Relaxed structures: Pnnm Pd2B(101) on P63mc InN(10-10)

2 cells of Pd2B(101) on 3 of InN(10-10), with [10-1] along [0001]; the film is strained by +3.5% and +1.3% in the plane and −2.9% along its normal. The learned potential PET-MAD placed the film on the substrate, for up to three pairs of terminations. DFT then relaxed up to 6 Å on each side of the interface, with the rest of the substrate held and the rest of the film rigid, and the same atoms of each slab alone.

The interface (20 B, 48 In, 48 N and 40 Pd atoms), relaxed in r2SCAN+rVV10:
156
Lattice="0 5.723 0 -10.6212 0 0 0 0 50.4" pbc="T T F"
N -8.852 3.538 7.518
N -5.312 3.538 7.518
N -1.771 3.538 7.518
In -8.853 5.551 7.807
In -5.313 5.551 7.807
In -1.772 5.551 7.807
In -7.081 2.881 8.449
In -3.54 2.881 8.449
In 0 2.881 8.449
N -7.083 0.724 8.533
N -3.542 0.724 8.533
N -0.002 0.724 8.533
N -7.081 3.559 10.566
N -3.541 3.559 10.566
N -0.001 3.559 10.566
In -7.082 5.714 10.634
In -3.542 5.714 10.634
In -0.001 5.714 10.634
N -8.852 0.715 11.594
N -5.312 0.715 11.594
N -1.772 0.715 11.594
In -8.851 2.888 11.584
In -5.311 2.888 11.584
In -1.771 2.888 11.584
In -8.851 0.011 13.639
In -5.311 0.011 13.639
In -1.77 0.011 13.639
N -8.851 3.566 13.639
N -5.311 3.566 13.639
N -1.77 3.566 13.639
N -7.081 0.705 14.661
N -3.54 0.705 14.661
N 0 0.705 14.661
In -7.081 2.872 14.661
In -3.54 2.872 14.661
In 0 2.872 14.661
In -7.081 0.011 16.705
In -3.54 0.011 16.705
In 0 0.011 16.705
N -7.081 3.566 16.705
N -3.54 3.566 16.705
N 0 3.566 16.705
N -8.851 0.705 17.727
N -5.311 0.705 17.727
N -1.77 0.705 17.727
In -8.851 2.872 17.727
In -5.311 2.872 17.727
In -1.77 2.872 17.727
In -8.851 0.011 19.771
In -5.311 0.011 19.771
In -1.77 0.011 19.771
N -8.851 3.566 19.771
N -5.311 3.566 19.771
N -1.77 3.566 19.771
N -7.081 0.705 20.793
N -3.54 0.705 20.793
N 0 0.705 20.793
In -7.081 2.872 20.793
In -3.54 2.872 20.793
In 0 2.872 20.793
In -7.081 0.011 22.837
In -3.54 0.011 22.837
In 0 0.011 22.837
N -7.081 3.566 22.837
N -3.54 3.566 22.837
N 0 3.566 22.837
N -8.851 0.705 23.86
N -5.311 0.705 23.86
N -1.77 0.705 23.86
In -8.851 2.872 23.86
In -5.311 2.872 23.86
In -1.77 2.872 23.86
In -8.826 0.011 25.919
In -5.354 0.007 25.894
N -8.838 3.557 25.927
N -5.322 3.564 25.903
N -1.776 3.556 25.898
In -1.773 5.713 25.871
N -3.546 0.706 26.837
N -0.018 0.694 26.89
In -3.55 2.858 26.907
In -0.012 2.855 26.9
N -7.078 0.694 26.998
In -7.061 2.866 26.973
In -3.652 5.704 28.829
N -3.54 3.568 28.938
In -0.001 5.702 28.906
N -7.024 3.582 29.028
N -0.052 3.554 28.956
In -7.058 0.026 29.112
N -8.923 0.744 29.858
N -1.832 0.718 29.869
In -8.862 2.88 29.918
N -5.239 0.783 29.955
In -5.265 2.92 30.144
In -1.782 3.004 30.087
B -2.175 0.476 31.167
Pd -9.438 0.655 31.942
Pd -4.209 0.66 31.928
Pd -3.278 3.525 32.208
Pd -8.483 3.701 32.361
B -5.044 4.597 32.398
B -10.388 4.527 32.456
B -7.773 1.775 32.557
Pd -0.677 2.732 32.948
Pd -5.929 2.759 32.954
Pd -1.509 5.573 32.975
Pd -6.801 5.721 33.082
Pd -3.374 1.759 34.322
Pd -8.762 1.72 34.426
Pd -4.429 4.703 34.434
Pd -9.835 4.733 34.515
B -10.593 2.811 34.949
B -7.878 5.589 34.909
B -2.576 5.689 34.903
B -5.152 2.779 34.951
Pd -7.047 3.779 35.53
Pd -1.8 3.813 35.512
Pd -6.076 1.006 35.593
Pd -0.808 1.017 35.591
Pd -8.637 0.024 36.873
Pd -3.327 0.024 36.873
Pd -9.683 2.884 36.876
Pd -4.372 2.884 36.876
B -10.488 1.028 37.484
B -5.177 1.028 37.484
B -7.833 3.893 37.484
B -2.522 3.893 37.484
Pd -7.028 2.037 38.093
Pd -1.717 2.037 38.093
Pd -5.983 4.898 38.093
Pd -0.672 4.898 38.093
Pd -9.651 1.087 39.397
Pd -4.341 1.087 39.397
Pd -8.661 3.953 39.396
Pd -3.35 3.953 39.396
B -7.827 2.132 40.039
B -2.517 2.132 40.039
B -10.492 4.99 40.037
B -5.181 4.99 40.037
Pd -7.059 0.244 40.556
Pd -1.748 0.244 40.556
Pd -5.945 3.103 40.556
Pd -0.635 3.103 40.556
Pd -8.691 2.132 41.965
Pd -3.38 2.132 41.965
Pd -9.626 4.993 41.966
Pd -4.316 4.993 41.966
B -7.831 0.33 42.567
B -2.521 0.33 42.567
B -10.491 3.19 42.567
B -5.181 3.19 42.567
Pd -5.969 1.318 42.874
Pd -0.658 1.318 42.874
Pd -7.04 4.179 42.875
Pd -1.73 4.179 42.875

The strained slab of Pnnm Pd2B(101) alone (20 B and 40 Pd atoms), relaxed in r2SCAN+rVV10:
60
Lattice="0 5.723 0 -10.6212 0 0 0 0 24" pbc="T T F"
Pd -9.715 0.701 6.644
Pd -4.404 0.701 6.644
Pd -8.652 3.562 6.642
Pd -3.341 3.562 6.642
B -7.87 1.669 6.909
B -2.559 1.669 6.909
B -10.497 4.53 6.91
B -5.186 4.53 6.909
Pd -6.066 2.73 7.509
Pd -0.756 2.731 7.509
Pd -6.99 5.592 7.508
Pd -1.679 5.592 7.508
Pd -8.637 1.777 8.918
Pd -3.327 1.777 8.918
Pd -9.727 4.637 8.918
Pd -4.417 4.637 8.918
B -10.52 2.755 9.447
B -5.209 2.755 9.447
B -7.845 5.617 9.446
B -2.535 5.617 9.446
Pd -6.039 0.942 10.083
Pd -0.729 0.942 10.083
Pd -7.015 3.805 10.084
Pd -1.705 3.804 10.084
Pd -8.661 0 11.389
Pd -3.35 0 11.389
Pd -9.707 2.86 11.392
Pd -4.396 2.86 11.392
B -10.511 1.003 12
B -5.2 1.003 12
B -7.856 3.869 12
B -2.546 3.869 12
Pd -7.051 2.012 12.609
Pd -1.74 2.012 12.609
Pd -6.006 4.874 12.61
Pd -0.696 4.874 12.61
Pd -9.675 1.062 13.913
Pd -4.364 1.062 13.913
Pd -8.685 3.928 13.912
Pd -3.374 3.928 13.912
B -7.851 2.108 14.555
B -2.54 2.108 14.555
B -10.516 4.965 14.553
B -5.205 4.965 14.553
Pd -7.082 0.219 15.072
Pd -1.771 0.219 15.072
Pd -5.969 3.079 15.072
Pd -0.658 3.079 15.072
Pd -8.714 2.107 16.481
Pd -3.404 2.107 16.481
Pd -9.65 4.968 16.482
Pd -4.339 4.968 16.482
B -7.855 0.305 17.083
B -2.544 0.305 17.083
B -10.515 3.165 17.083
B -5.204 3.165 17.083
Pd -5.992 1.294 17.39
Pd -0.682 1.294 17.39
Pd -7.064 4.155 17.391
Pd -1.753 4.155 17.391
